Relaxed crystal structures

Bi2RhS4Br (C2/m), relaxed in r2SCAN+D3:
{"group": "C2/m", "cell": {"a": 11.402, "b": 3.755, "c": 9.879, "beta": 115.56}, "sites": [["Bi", "4i", 0.1902, 0, 0.76], ["Rh", "2a", 0, 0, 0], ["S", "4i", 0.1543, 0, 0.2587], ["S", "4i", 0.3853, 0, 0.0385], ["Br", "2d", 0, 0.5, 0.5]]}

BiCuS2 (Pnma), relaxed in r2SCAN+D3:
{"group": "Pnma", "cell": {"a": 6.171, "b": 3.886, "c": 14.342}, "sites": [["Bi", "4c", 0.2324, 0.25, 0.0624], ["Cu", "4c", 0.7559, 0.75, 0.1715], ["S", "4c", 0.6391, 0.25, 0.0988], ["S", "4c", 0.1233, 0.75, 0.1804]]}

BiSbS3 (Pnma), relaxed in r2SCAN+D3:
{"group": "Pnma", "cell": {"a": 11.313, "b": 3.928, "c": 11.129}, "sites": [["Bi", "4c", 0.5086, 0.25, 0.1695], ["Sb", "4c", 0.6517, 0.75, 0.4595], ["S", "4c", 0.6225, 0.75, 0.06], ["S", "4c", 0.7068, 0.25, 0.31], ["S", "4c", 0.4499, 0.75, 0.376]]}

BiIrS (P213), relaxed in r2SCAN+D3:
{"group": "P2_13", "cell": {"a": 6.155}, "sites": [["Ir", "4a", 0.9777, 0.9777, 0.9777], ["Bi", "4a", 0.6291, 0.6291, 0.6291], ["S", "4a", 0.3826, 0.3826, 0.3826]]}

KBi2CuS4 (Cmc21), relaxed in r2SCAN+D3:
{"group": "Cmc2_1", "cell": {"a": 4.001, "b": 13.647, "c": 14.099}, "sites": [["K", "4a", 0, 0.1092, 0.25], ["Bi", "4a", 0, 0.3537, 0.0472], ["Bi", "4a", 0, 0.3767, 0.4275], ["Cu", "4a", 0, 0.8477, 0.2317], ["S", "4a", 0, 0.7298, 0.1087], ["S", "4a", 0, 0.7426, 0.3772], ["S", "4a", 0, 0.4298, 0.2427], ["S", "4a", 0, 0.9872, -0.022]]}

KAgBi2S4 (Cmc21), relaxed in r2SCAN+D3:
{"group": "Cmc2_1", "cell": {"a": 4.089, "b": 13.71, "c": 14.72}, "sites": [["K", "4a", 0, 0.1288, 0.25], ["Bi", "4a", 0, 0.3327, 0.0272], ["Bi", "4a", 0, 0.4021, 0.412], ["Ag", "4a", 0, 0.8591, 0.2042], ["S", "4a", 0, 0.7187, 0.0937], ["S", "4a", 0, 0.76, 0.3727], ["S", "4a", 0, 0.4547, 0.2426], ["S", "4a", 0, 0.9679, 0.9593]]}

KAgLa2S4 (Cmcm), relaxed in r2SCAN+D3:
{"group": "Cmcm", "cell": {"a": 4.216, "b": 13.917, "c": 14.465}, "sites": [["K", "4c", 0, 0.1135, 0.25], ["Ag", "4c", 0, 0.841, 0.25], ["La", "8f", 0, 0.3675, 0.0644], ["S", "4a", 0, 0, 0], ["S", "4c", 0, 0.4434, 0.25], ["S", "8f", 0, 0.2654, 0.6085]]}

CsAgBi2S4 (Cmc21), relaxed in r2SCAN+D3:
{"group": "Cmc2_1", "cell": {"a": 4.139, "b": 14.148, "c": 15.316}, "sites": [["Cs", "4a", 0, 0.1235, 0.25], ["Bi", "4a", 0, 0.3423, 0.0314], ["Bi", "4a", 0, 0.3934, 0.4261], ["Ag", "4a", 0, 0.8509, 0.2181], ["S", "4a", 0, 0.7352, 0.0949], ["S", "4a", 0, 0.7562, 0.3894], ["S", "4a", 0, 0.4335, 0.262], ["S", "4a", 0, 0.9793, 0.9713]]}

NaAgBi2S4 (Cmc21), relaxed in r2SCAN+D3:
{"group": "Cmc2_1", "cell": {"a": 4.034, "b": 13.4, "c": 14.425}, "sites": [["Na", "4a", 0, 0.1225, 0.25], ["Bi", "4a", 0, 0.3296, 0.0123], ["Bi", "4a", 0, 0.4021, 0.3909], ["Ag", "4a", 0, 0.8651, 0.1852], ["S", "4a", 0, 0.713, 0.0809], ["S", "4a", 0, 0.7534, 0.3477], ["S", "4a", 0, 0.4706, 0.2219], ["S", "4a", 0, 0.9685, 0.9412]]}
